Relaxed structures: Pm-3m SrTl(100) on R-3m ScAlCO(11-20)

7 cells of SrTl(100) on 2 of ScAlCO(11-20), with [011] along [1-100]; the film is strained by +2.3% and −2.6% in the plane and +0.3% along its normal. The learned potential PET-MAD placed the film on the substrate, for up to three pairs of terminations. DFT then relaxed up to 6 Å on each side of the interface, with the rest of the substrate held and the rest of the film rigid, and the same atoms of each slab alone.

The interface (56 Al, 56 C, 56 O, 56 Sc, 21 Sr and 21 Tl atoms), relaxed in r2SCAN+rVV10:
266
Lattice="5.6612 0 0 -1.887 20.0325 0 0 0 48" pbc="T T F"
O 4.393 0.908 7.438
C 2.675 3.724 7.433
Sc 0.923 5.034 7.444
C 4.932 6.953 7.372
Sc -0.786 9.318 7.444
O 0.618 10.924 7.438
C -1.099 13.74 7.433
Sc 2.81 15.05 7.444
C 1.158 16.97 7.372
Sc 1.101 19.334 7.444
O 2.853 9.018 7.495
O -0.921 19.034 7.495
Al 4.26 2.662 7.58
Al 3.065 7.276 7.642
Al 0.486 12.679 7.58
Al -0.709 17.293 7.642
Sc 0.025 0.167 8.904
C -0.083 3.49 8.9
Sc 1.912 10.184 8.904
C 1.804 13.506 8.9
O 1.901 1.006 9.041
Al 1.821 2.813 8.961
Sc 3.731 4.961 8.99
C 1.924 6.41 9.005
O 3.788 11.022 9.041
Al 3.708 12.829 8.961
Sc -0.043 14.977 8.99
C 3.811 16.427 9.005
Al 0.08 7.204 9.128
Al 1.967 17.22 9.128
O 0.134 9.007 9.237
O 2.021 19.023 9.237
Sc 2.828 0.097 10.639
C 2.8 3.543 10.642
O 2.855 9.014 10.649
Sc -0.946 10.113 10.639
C -0.974 13.559 10.642
O -0.919 19.03 10.649
O 4.745 1.047 10.689
Al 4.688 2.842 10.656
Sc 0.945 4.99 10.699
C 4.736 6.416 10.67
Al 2.869 7.196 10.669
O 0.971 11.063 10.689
Al 0.914 12.858 10.656
Sc 2.833 15.007 10.699
C 0.961 16.432 10.67
Al -0.905 17.212 10.669
Sc 0 0 12.275
O 1.887 1 12.275
Al 1.887 2.832 12.275
C 0 3.545 12.275
Sc 3.774 5.008 12.275
C 1.887 6.471 12.275
Al 0 7.184 12.275
O 0 9.016 12.275
Sc 1.887 10.016 12.275
O 3.774 11.016 12.275
Al 3.774 12.848 12.275
C 1.887 13.562 12.275
Sc 0 15.024 12.275
C 3.774 16.487 12.275
Al 1.887 17.2 12.275
O 1.887 19.032 12.275
Sc 2.831 0 13.909
O 4.718 1 13.909
Al 4.718 2.832 13.909
C 2.831 3.545 13.909
Sc 0.944 5.008 13.909
C 4.718 6.471 13.909
Al 2.831 7.184 13.909
O 2.831 9.016 13.909
Sc -0.944 10.016 13.909
O 0.944 11.016 13.909
Al 0.943 12.848 13.909
C -0.944 13.562 13.909
Sc 2.831 15.024 13.909
C 0.943 16.487 13.909
Al -0.944 17.2 13.909
O -0.944 19.032 13.909
Sc 0 0 15.543
O 1.887 1 15.543
Al 1.887 2.832 15.543
C 0 3.545 15.543
Sc 3.774 5.008 15.543
C 1.887 6.471 15.543
Al 0 7.184 15.543
O 0 9.016 15.543
Sc 1.887 10.016 15.543
O 3.774 11.016 15.543
Al 3.774 12.848 15.543
C 1.887 13.562 15.543
Sc 0 15.024 15.543
C 3.774 16.487 15.543
Al 1.887 17.2 15.543
O 1.887 19.032 15.543
Sc 2.831 0 17.177
O 4.718 1 17.177
Al 4.718 2.832 17.177
C 2.831 3.545 17.177
Sc 0.944 5.008 17.177
C 4.718 6.471 17.177
Al 2.831 7.184 17.177
O 2.831 9.016 17.177
Sc -0.944 10.016 17.177
O 0.944 11.016 17.177
Al 0.943 12.848 17.177
C -0.944 13.562 17.177
Sc 2.831 15.024 17.177
C 0.943 16.487 17.177
Al -0.944 17.2 17.177
O -0.944 19.032 17.177
Sc 0 0 18.812
O 1.887 1 18.812
Al 1.887 2.832 18.812
C 0 3.545 18.812
Sc 3.774 5.008 18.812
C 1.887 6.471 18.812
Al 0 7.184 18.812
O 0 9.016 18.812
Sc 1.887 10.016 18.812
O 3.774 11.016 18.812
Al 3.774 12.848 18.812
C 1.887 13.562 18.812
Sc 0 15.024 18.812
C 3.774 16.487 18.812
Al 1.887 17.2 18.812
O 1.887 19.032 18.812
Sc 2.831 0 20.446
O 4.718 1 20.446
Al 4.718 2.832 20.446
C 2.831 3.545 20.446
Sc 0.944 5.008 20.446
C 4.718 6.471 20.446
Al 2.831 7.184 20.446
O 2.831 9.016 20.446
Sc -0.944 10.016 20.446
O 0.944 11.016 20.446
Al 0.943 12.848 20.446
C -0.944 13.562 20.446
Sc 2.831 15.024 20.446
C 0.943 16.487 20.446
Al -0.944 17.2 20.446
O -0.944 19.032 20.446
Sc 0 0 22.08
O 1.887 1 22.08
Al 1.887 2.832 22.08
C 0 3.545 22.08
Sc 3.774 5.008 22.08
C 1.887 6.471 22.08
Al 0 7.184 22.08
O 0 9.016 22.08
Sc 1.887 10.016 22.08
O 3.774 11.016 22.08
Al 3.774 12.848 22.08
C 1.887 13.562 22.08
Sc 0 15.024 22.08
C 3.774 16.487 22.08
Al 1.887 17.2 22.08
O 1.887 19.032 22.08
Sc 2.831 0 23.714
O 4.718 1 23.714
Al 4.718 2.832 23.714
C 2.831 3.545 23.714
Sc 0.944 5.008 23.714
C 4.718 6.471 23.714
Al 2.831 7.184 23.714
O 2.831 9.016 23.714
Sc -0.944 10.016 23.714
O 0.944 11.016 23.714
Al 0.943 12.848 23.714
C -0.944 13.562 23.714
Sc 2.831 15.024 23.714
C 0.943 16.487 23.714
Al -0.944 17.2 23.714
O -0.944 19.032 23.714
Sc 0.017 0.016 25.346
O 1.897 1.021 25.302
Al 1.869 2.832 25.344
C -0.01 3.57 25.34
Sc 3.768 5.01 25.318
C 1.882 6.45 25.325
Al 0.01 7.19 25.32
O -0.004 9.009 25.312
Sc 1.875 10.021 25.331
O 3.766 11.029 25.314
Al 3.76 12.846 25.344
Sc 0.006 15.023 25.316
C 3.785 16.457 25.349
Al 1.908 17.211 25.345
O 1.908 19.028 25.317
C 1.882 13.577 25.352
O 4.784 1.025 26.94
Al 2.836 7.204 26.911
O 2.785 9.015 26.917
O 0.884 11.06 26.9
Al -0.881 17.18 26.941
O -0.845 18.975 26.866
Sc 2.891 0.087 27.033
Al 4.696 2.83 26.957
C 2.811 3.56 27.031
Sc 0.922 4.997 26.998
C 4.704 6.463 26.972
Sc 4.667 9.998 27.019
Al 0.904 12.862 26.958
C -0.964 13.617 27.015
Sc 2.837 15.028 26.992
C 0.978 16.406 27.005
O 1.735 1.001 28.406
Al 0.123 7.31 28.383
O 3.612 11.027 28.389
O 2.05 19.017 28.356
C 1.917 6.506 28.54
O 0.091 9.054 28.466
Sc 1.802 10.172 28.536
Al 3.668 12.775 28.533
Al 1.993 17.272 28.524
Sc -1.758 19.768 28.545
Al 1.717 2.757 28.551
C -0.063 3.642 28.566
Sc 3.732 4.966 28.587
C 1.824 13.546 28.636
Sc 0.006 15.018 28.571
C 3.851 16.514 28.621
Tl 3.195 7.787 30.097
Tl 4.883 1.992 30.277
Tl 0.5 5.456 30.449
Tl 0.314 12.26 30.362
Tl 2.837 15.011 30.443
Tl -0.243 17.666 30.366
Tl 2.525 3.461 31.269
Sr 0.029 9.113 31.947
Sr 2.043 0.429 32.211
Sr 3.018 12.094 32.406
Sr 2.863 17.711 32.525
Sr 0.085 14.944 32.691
Sr 2.689 6.304 32.97
Sr -0.301 3.623 33.082
Tl 0.144 11.977 34.446
Tl 2.709 9.283 34.484
Tl 5.044 0.559 34.554
Tl 0.154 17.822 34.57
Tl 2.495 3.248 34.702
Tl -0.188 6.585 34.73
Tl 2.943 14.901 34.734
Sr 2.301 0.621 36.692
Sr 5.266 3.483 36.692
Sr 2.57 6.344 36.692
Sr -0.126 9.206 36.692
Sr 2.84 12.068 36.692
Sr 0.144 14.93 36.692
Sr 3.109 17.792 36.692
Tl 5.13 0.622 38.826
Tl 2.434 3.484 38.826
Tl -0.262 6.345 38.826
Tl 2.704 9.207 38.826
Tl 0.008 12.069 38.826
Tl 2.973 14.931 38.826
Tl 0.277 17.792 38.826
Sr 2.299 0.615 40.666
Sr 5.264 3.477 40.666
Sr 2.568 6.339 40.666
Sr -0.128 9.2 40.666
Sr 2.838 12.062 40.666
Sr 0.142 14.924 40.666
Sr 3.107 17.786 40.666

The slab of R-3m ScAlCO(11-20) alone (56 Al, 56 C, 56 O and 56 Sc atoms), relaxed in r2SCAN+rVV10:
224
Lattice="5.6612 0 0 -1.887 20.0325 0 0 0 34.56" pbc="T T F"
O 4.393 0.908 6.724
C 2.675 3.724 6.718
Sc 0.923 5.034 6.729
C 4.932 6.953 6.657
Sc -0.786 9.318 6.73
O 0.618 10.924 6.724
C -1.099 13.74 6.718
Sc 2.81 15.05 6.729
C 1.158 16.97 6.657
Sc 1.101 19.334 6.73
O 2.853 9.018 6.78
O -0.921 19.034 6.78
Al 4.26 2.662 6.866
Al 3.065 7.276 6.927
Al 0.486 12.679 6.866
Al -0.709 17.293 6.927
Sc 0.025 0.167 8.189
Al 1.821 2.813 8.246
C -0.083 3.49 8.185
Sc 1.912 10.184 8.189
Al 3.708 12.829 8.246
C 1.804 13.506 8.185
O 1.901 1.006 8.326
Sc 3.731 4.961 8.275
C 1.924 6.41 8.29
O 3.788 11.022 8.326
Sc -0.043 14.977 8.275
C 3.811 16.427 8.29
Al 0.08 7.204 8.413
Al 1.967 17.22 8.413
O 0.134 9.007 8.522
O 2.021 19.023 8.522
Sc 2.828 0.097 9.925
Al 4.688 2.842 9.941
C 2.8 3.543 9.927
O 2.855 9.014 9.934
Sc -0.946 10.113 9.925
Al 0.914 12.858 9.941
C -0.974 13.559 9.927
O -0.919 19.03 9.934
O 4.745 1.047 9.974
Sc 0.945 4.99 9.984
C 4.736 6.416 9.956
Al 2.869 7.196 9.954
O 0.971 11.063 9.974
Sc 2.833 15.007 9.984
C 0.961 16.432 9.956
Al -0.905 17.212 9.954
Sc 0 0 11.56
O 1.887 1 11.56
Al 1.887 2.832 11.56
C 0 3.545 11.56
Sc 3.774 5.008 11.56
C 1.887 6.471 11.56
Al 0 7.184 11.56
O 0 9.016 11.56
Sc 1.887 10.016 11.56
O 3.774 11.016 11.56
Al 3.774 12.848 11.56
C 1.887 13.562 11.56
Sc 0 15.024 11.56
C 3.774 16.487 11.56
Al 1.887 17.2 11.56
O 1.887 19.032 11.56
Sc 2.831 0 13.194
O 4.718 1 13.194
Al 4.718 2.832 13.194
C 2.831 3.545 13.194
Sc 0.944 5.008 13.194
C 4.718 6.471 13.194
Al 2.831 7.184 13.194
O 2.831 9.016 13.194
Sc -0.944 10.016 13.194
O 0.944 11.016 13.194
Al 0.943 12.848 13.194
C -0.944 13.562 13.194
Sc 2.831 15.024 13.194
C 0.943 16.487 13.194
Al -0.944 17.2 13.194
O -0.944 19.032 13.194
Sc 0 0 14.829
O 1.887 1 14.829
Al 1.887 2.832 14.829
C 0 3.545 14.829
Sc 3.774 5.008 14.829
C 1.887 6.471 14.829
Al 0 7.184 14.829
O 0 9.016 14.829
Sc 1.887 10.016 14.829
O 3.774 11.016 14.829
Al 3.774 12.848 14.829
C 1.887 13.562 14.829
Sc 0 15.024 14.829
C 3.774 16.487 14.829
Al 1.887 17.2 14.829
O 1.887 19.032 14.829
Sc 2.831 0 16.463
O 4.718 1 16.463
Al 4.718 2.832 16.463
C 2.831 3.545 16.463
Sc 0.944 5.008 16.463
C 4.718 6.471 16.463
Al 2.831 7.184 16.463
O 2.831 9.016 16.463
Sc -0.944 10.016 16.463
O 0.944 11.016 16.463
Al 0.943 12.848 16.463
C -0.944 13.562 16.463
Sc 2.831 15.024 16.463
C 0.943 16.487 16.463
Al -0.944 17.2 16.463
O -0.944 19.032 16.463
Sc 0 0 18.097
O 1.887 1 18.097
Al 1.887 2.832 18.097
C 0 3.545 18.097
Sc 3.774 5.008 18.097
C 1.887 6.471 18.097
Al 0 7.184 18.097
O 0 9.016 18.097
Sc 1.887 10.016 18.097
O 3.774 11.016 18.097
Al 3.774 12.848 18.097
C 1.887 13.562 18.097
Sc 0 15.024 18.097
C 3.774 16.487 18.097
Al 1.887 17.2 18.097
O 1.887 19.032 18.097
Sc 2.831 0 19.731
O 4.718 1 19.731
Al 4.718 2.832 19.731
C 2.831 3.545 19.731
Sc 0.944 5.008 19.731
C 4.718 6.471 19.731
Al 2.831 7.184 19.731
O 2.831 9.016 19.731
Sc -0.944 10.016 19.731
O 0.944 11.016 19.731
Al 0.943 12.848 19.731
C -0.944 13.562 19.731
Sc 2.831 15.024 19.731
C 0.943 16.487 19.731
Al -0.944 17.2 19.731
O -0.944 19.032 19.731
Sc 0 0 21.365
O 1.887 1 21.365
Al 1.887 2.832 21.365
C 0 3.545 21.365
Sc 3.774 5.008 21.365
C 1.887 6.471 21.365
Al 0 7.184 21.365
O 0 9.016 21.365
Sc 1.887 10.016 21.365
O 3.774 11.016 21.365
Al 3.774 12.848 21.365
C 1.887 13.562 21.365
Sc 0 15.024 21.365
C 3.774 16.487 21.365
Al 1.887 17.2 21.365
O 1.887 19.032 21.365
Sc 2.831 0 23
O 4.718 1 23
Al 4.718 2.832 23
C 2.831 3.545 23
Sc 0.944 5.008 23
C 4.718 6.471 23
Al 2.831 7.184 23
O 2.831 9.016 23
Sc -0.944 10.016 23
O 0.944 11.016 23
Al 0.943 12.848 23
C -0.944 13.562 23
Sc 2.831 15.024 23
C 0.943 16.487 23
Al -0.944 17.2 23
O -0.944 19.032 23
Sc 0.001 0.068 24.627
O 1.906 1.042 24.581
Al 1.853 2.837 24.619
C -0.031 3.548 24.636
Sc 3.779 4.989 24.577
C 1.904 6.415 24.607
Al 0.036 7.2 24.613
O 0.022 9.017 24.629
Sc 1.888 10.084 24.627
O 3.793 11.058 24.581
Al 3.74 12.854 24.619
C 1.856 13.564 24.636
Sc 0.004 15.005 24.577
C 3.791 16.431 24.607
Al 1.923 17.217 24.613
O 1.909 19.033 24.628
O 2.972 9.001 26.037
O -0.802 19.017 26.037
O 4.76 0.982 26.249
Al 2.903 7.198 26.162
O 0.986 10.998 26.249
Al -0.871 17.215 26.162
Al 4.672 2.796 26.303
Sc 0.915 4.989 26.307
C 4.736 6.398 26.278
Al 0.898 12.812 26.303
Sc 2.802 15.005 26.307
C 0.962 16.414 26.278
Sc 2.851 0.17 26.366
C 2.762 3.482 26.377
Sc -0.923 10.186 26.366
C -1.012 13.498 26.377
Al 0.184 7.307 27.631
Al 2.072 17.323 27.631
Al 1.448 2.647 27.688
Al 3.335 12.663 27.688
O 1.574 0.901 27.843
C -0.135 3.704 27.849
Sc 3.774 4.991 27.818
O -0.006 9.043 27.781
Sc 2.007 9.387 27.79
O 3.461 10.917 27.843
C 1.752 13.72 27.849
Sc 0 15.007 27.818
O 1.881 19.059 27.78
Sc -1.767 19.404 27.79
C 2.036 6.931 27.88
C 3.923 16.947 27.88

The strained slab of Pm-3m SrTl(100) alone (21 Sr and 21 Tl atoms), relaxed in r2SCAN+rVV10:
42
Lattice="5.6612 0 0 -1.887 20.0325 0 0 0 24" pbc="T T F"
Tl 5.135 0.817 7.144
Tl 2.436 3.264 7.136
Tl -0.231 6.582 7.135
Tl 2.731 9.032 7.145
Tl -0.003 12.266 7.054
Tl 0.32 17.603 7.05
Tl 2.991 14.94 7.205
Sr 2.834 12.047 9.042
Sr 3.143 17.833 9.04
Sr 2.293 0.53 9.055
Sr 5.294 3.57 9.063
Sr 2.571 6.277 9.063
Sr -0.089 9.315 9.056
Sr 0.159 14.938 9.14
Tl 5.13 0.657 11.009
Tl 2.459 3.447 11.03
Tl -0.256 6.401 11.031
Tl 2.735 9.19 11.01
Tl 0.014 12.092 11.043
Tl 2.99 14.941 11.025
Tl 0.301 17.787 11.041
Sr 2.314 0.632 13.133
Sr 5.279 3.494 13.133
Sr 2.583 6.355 13.133
Sr -0.112 9.217 13.133
Sr 2.853 12.079 13.133
Sr 0.157 14.941 13.133
Sr 3.122 17.802 13.133
Tl 5.143 0.633 15.268
Tl 2.447 3.494 15.268
Tl -0.249 6.356 15.268
Tl 2.717 9.218 15.268
Tl 0.021 12.08 15.268
Tl 2.986 14.941 15.268
Tl 0.29 17.803 15.268
Sr 2.312 0.626 17.108
Sr 5.277 3.488 17.108
Sr 2.581 6.35 17.108
Sr -0.115 9.211 17.108
Sr 2.851 12.073 17.108
Sr 0.155 14.935 17.108
Sr 3.12 17.797 17.108

The interface (56 Al, 56 C, 56 O, 56 Sc, 21 Sr and 21 Tl atoms), relaxed in r2SCAN+rVV10:
266
Lattice="5.6612 0 0 -1.887 20.0325 0 0 0 48" pbc="T T F"
C 4.932 6.953 7.199
C 1.158 16.97 7.199
O 4.393 0.908 7.266
C 2.675 3.724 7.26
Sc 0.923 5.034 7.272
O 2.853 9.018 7.322
Sc -0.786 9.318 7.272
O 0.618 10.924 7.266
C -1.099 13.74 7.26
Sc 2.81 15.05 7.272
O -0.921 19.034 7.322
Sc 1.101 19.334 7.272
Al 4.26 2.662 7.408
Al 0.486 12.679 7.408
Al 3.065 7.276 7.47
Al -0.709 17.293 7.47
Sc 0.025 0.167 8.731
C -0.083 3.49 8.727
Sc 1.912 10.184 8.731
C 1.804 13.506 8.727
Al 1.821 2.813 8.789
Sc 3.731 4.961 8.817
C 1.924 6.41 8.833
Al 3.708 12.829 8.789
Sc -0.043 14.977 8.817
C 3.811 16.427 8.833
O 1.901 1.006 8.869
O 3.788 11.022 8.869
Al 0.08 7.204 8.956
Al 1.967 17.22 8.956
O 0.134 9.007 9.065
O 2.021 19.023 9.065
Sc 2.828 0.097 10.467
O 4.745 1.047 10.516
Al 4.688 2.842 10.483
C 2.8 3.543 10.469
Sc 0.945 4.99 10.526
C 4.736 6.416 10.498
Al 2.869 7.196 10.496
O 2.855 9.014 10.476
Sc -0.946 10.113 10.467
O 0.971 11.063 10.516
Al 0.914 12.858 10.483
C -0.974 13.559 10.469
Sc 2.833 15.007 10.526
C 0.961 16.432 10.498
Al -0.905 17.212 10.496
O -0.919 19.03 10.476
Sc 0 0 12.102
O 1.887 1 12.102
Al 1.887 2.832 12.102
C 0 3.545 12.102
Sc 3.774 5.008 12.102
C 1.887 6.471 12.102
Al 0 7.184 12.102
O 0 9.016 12.102
Sc 1.887 10.016 12.102
O 3.774 11.016 12.102
Al 3.774 12.848 12.102
C 1.887 13.562 12.102
Sc 0 15.024 12.102
C 3.774 16.487 12.102
Al 1.887 17.2 12.102
O 1.887 19.032 12.102
Sc 2.831 0 13.736
O 4.718 1 13.736
Al 4.718 2.832 13.736
C 2.831 3.545 13.736
Sc 0.944 5.008 13.736
C 4.718 6.471 13.736
Al 2.831 7.184 13.736
O 2.831 9.016 13.736
Sc -0.944 10.016 13.736
O 0.944 11.016 13.736
Al 0.943 12.848 13.736
C -0.944 13.562 13.736
Sc 2.831 15.024 13.736
C 0.943 16.487 13.736
Al -0.944 17.2 13.736
O -0.944 19.032 13.736
Sc 0 0 15.371
O 1.887 1 15.371
Al 1.887 2.832 15.371
C 0 3.545 15.371
Sc 3.774 5.008 15.371
C 1.887 6.471 15.371
Al 0 7.184 15.371
O 0 9.016 15.371
Sc 1.887 10.016 15.371
O 3.774 11.016 15.371
Al 3.774 12.848 15.371
C 1.887 13.562 15.371
Sc 0 15.024 15.371
C 3.774 16.487 15.371
Al 1.887 17.2 15.371
O 1.887 19.032 15.371
Sc 2.831 0 17.005
O 4.718 1 17.005
Al 4.718 2.832 17.005
C 2.831 3.545 17.005
Sc 0.944 5.008 17.005
C 4.718 6.471 17.005
Al 2.831 7.184 17.005
O 2.831 9.016 17.005
Sc -0.944 10.016 17.005
O 0.944 11.016 17.005
Al 0.943 12.848 17.005
C -0.944 13.562 17.005
Sc 2.831 15.024 17.005
C 0.943 16.487 17.005
Al -0.944 17.2 17.005
O -0.944 19.032 17.005
Sc 0 0 18.639
O 1.887 1 18.639
Al 1.887 2.832 18.639
C 0 3.545 18.639
Sc 3.774 5.008 18.639
C 1.887 6.471 18.639
Al 0 7.184 18.639
O 0 9.016 18.639
Sc 1.887 10.016 18.639
O 3.774 11.016 18.639
Al 3.774 12.848 18.639
C 1.887 13.562 18.639
Sc 0 15.024 18.639
C 3.774 16.487 18.639
Al 1.887 17.2 18.639
O 1.887 19.032 18.639
Sc 2.831 0 20.273
O 4.718 1 20.273
Al 4.718 2.832 20.273
C 2.831 3.545 20.273
Sc 0.944 5.008 20.273
C 4.718 6.471 20.273
Al 2.831 7.184 20.273
O 2.831 9.016 20.273
Sc -0.944 10.016 20.273
O 0.944 11.016 20.273
Al 0.943 12.848 20.273
C -0.944 13.562 20.273
Sc 2.831 15.024 20.273
C 0.943 16.487 20.273
Al -0.944 17.2 20.273
O -0.944 19.032 20.273
Sc 0 0 21.908
O 1.887 1 21.908
Al 1.887 2.832 21.908
C 0 3.545 21.908
Sc 3.774 5.008 21.908
C 1.887 6.471 21.908
Al 0 7.184 21.908
O 0 9.016 21.908
Sc 1.887 10.016 21.908
O 3.774 11.016 21.908
Al 3.774 12.848 21.908
C 1.887 13.562 21.908
Sc 0 15.024 21.908
C 3.774 16.487 21.908
Al 1.887 17.2 21.908
O 1.887 19.032 21.908
Sc 2.831 0 23.542
O 4.718 1 23.542
Al 4.718 2.832 23.542
C 2.831 3.545 23.542
Sc 0.944 5.008 23.542
C 4.718 6.471 23.542
Al 2.831 7.184 23.542
O 2.831 9.016 23.542
Sc -0.944 10.016 23.542
O 0.944 11.016 23.542
Al 0.943 12.848 23.542
C -0.944 13.562 23.542
Sc 2.831 15.024 23.542
C 0.943 16.487 23.542
Al -0.944 17.2 23.542
O -0.944 19.032 23.542
Al 1.883 2.804 25.147
C 0.02 3.6 25.131
Sc 3.791 5.036 25.119
Al 3.739 12.823 25.149
Sc -0.021 15.048 25.127
O 1.886 18.989 25.107
O 1.88 0.982 25.176
C 1.927 6.489 25.206
Al 0.036 7.183 25.179
O -0.009 8.986 25.158
Sc 1.904 9.953 25.187
O 3.749 11 25.196
C 1.867 13.608 25.151
C 3.779 16.506 25.186
Al 1.894 17.198 25.16
Sc -1.868 19.963 25.158
O 4.606 0.993 26.565
Al 4.715 2.786 26.66
O 0.805 11.009 26.659
Al 0.875 12.828 26.712
C 2.882 3.606 26.754
Sc 1.012 5.027 26.806
C -0.959 13.651 26.768
Sc 2.792 15.085 26.815
C 4.797 6.516 26.888
Al 2.864 7.205 26.911
O 2.802 9.048 26.899
C 0.944 16.569 26.898
Al -0.978 17.254 26.866
O -0.968 19.085 26.852
Sc 1.013 19.817 26.87
Sc -0.888 9.754 26.983
Al 3.635 12.789 28.13
Al 1.922 2.742 28.225
Sc 0.076 0.597 28.282
Sc 3.815 4.954 28.281
Sc -0.127 15.039 28.347
O 2.099 0.969 28.357
C 0.001 3.019 28.354
Sc 1.861 10.536 28.355
O 3.88 11.036 28.418
C 1.786 13.229 28.398
C 3.794 16.361 28.433
Al 2.074 17.318 28.445
O 2.216 19.14 28.45
C 2.046 6.25 28.486
Al 0.268 7.133 28.511
O 0.355 9.023 28.553
Sr 3.228 0.4 30.508
Sr 2.136 14.487 30.654
Sr -1.255 17.522 30.716
Sr 0.438 3.833 30.774
Sr 4.438 11.555 30.867
Sr 3.279 6.38 31.03
Sr 0.78 8.716 31.156
Tl 0.45 0.55 32.325
Tl -0.824 14.6 32.463
Tl 1.535 17.421 32.515
Tl 3.306 3.216 32.555
Tl 1.528 11.65 32.672
Tl 3.729 9.028 33.014
Tl 0.789 6.125 33.225
Sr 3.429 0.319 34.64
Sr -1.297 17.539 34.693
Sr 0.67 3.094 34.776
Sr 4.2 11.934 34.808
Sr 1.561 14.678 34.757
Sr 3.672 6.03 34.925
Sr 1.024 9.036 34.979
Tl 0.675 0.374 36.907
Tl 3.64 3.236 36.907
Tl 0.945 6.097 36.907
Tl 3.91 8.959 36.907
Tl 1.214 11.821 36.907
Tl 4.179 14.683 36.907
Tl 1.484 17.544 36.907
Sr 3.507 0.371 38.863
Sr 0.811 3.233 38.863
Sr 3.776 6.095 38.863
Sr 1.08 8.957 38.863
Sr 4.046 11.819 38.863
Sr 1.35 14.68 38.863
Sr -1.346 17.542 38.863
Tl 0.68 0.367 40.826
Tl 3.645 3.229 40.826
Tl 0.949 6.091 40.826
Tl 3.915 8.953 40.826
Tl 1.219 11.814 40.826
Tl 4.184 14.676 40.826
Tl 1.489 17.538 40.826

The strained slab of Pm-3m SrTl(100) alone (21 Sr and 21 Tl atoms), relaxed in r2SCAN+rVV10:
42
Lattice="5.6612 0 0 -1.887 20.0325 0 0 0 23.04" pbc="T T F"
Sr 3.595 0.411 6.539
Sr 0.899 3.273 6.538
Sr 3.864 6.135 6.541
Sr 1.166 8.995 6.539
Sr 4.133 11.859 6.538
Sr 1.438 14.721 6.541
Sr -1.259 17.581 6.539
Tl 0.765 0.411 8.341
Tl 3.73 3.273 8.34
Tl 1.034 6.135 8.342
Tl 3.997 8.999 8.341
Tl 1.303 11.858 8.339
Tl 4.269 14.72 8.342
Tl 1.572 17.584 8.342
Sr 3.596 0.412 10.497
Sr 0.901 3.273 10.496
Sr 3.866 6.136 10.497
Sr 1.17 8.998 10.496
Sr 4.135 11.859 10.496
Sr 1.44 14.72 10.497
Sr -1.257 17.582 10.496
Tl 0.768 0.413 12.603
Tl 3.733 3.275 12.603
Tl 1.037 6.137 12.603
Tl 4.003 8.999 12.603
Tl 1.307 11.861 12.603
Tl 4.272 14.722 12.603
Tl 1.576 17.584 12.603
Sr 3.599 0.411 14.559
Sr 0.903 3.273 14.559
Sr 3.869 6.135 14.559
Sr 1.173 8.996 14.559
Sr 4.138 11.858 14.559
Sr 1.443 14.72 14.559
Sr -1.253 17.582 14.559
Tl 0.772 0.407 16.522
Tl 3.738 3.269 16.522
Tl 1.042 6.13 16.522
Tl 4.007 8.992 16.522
Tl 1.312 11.854 16.522
Tl -1.384 14.716 16.522
Tl 1.581 17.578 16.522
